Relaxed crystal structures

YbWO4 (I41/amd), relaxed in PBE:
{"group": "I4_1/amd", "origin": 2, "cell": {"a": 7.424, "c": 6.649}, "sites": [["Yb", "4a", 0, 0.75, 0.125], ["W", "4b", 0, 0.25, 0.375], ["O", "16h", 0, 0.0587, 0.2079]]}

AlTaO4 (I41/amd), relaxed in PBE:
{"group": "I4_1/amd", "origin": 2, "cell": {"a": 6.448, "c": 6.257}, "sites": [["Ta", "4a", 0, 0.75, 0.125], ["Al", "4b", 0, 0.25, 0.375], ["O", "16h", 0, 0.0591, 0.1775]]}
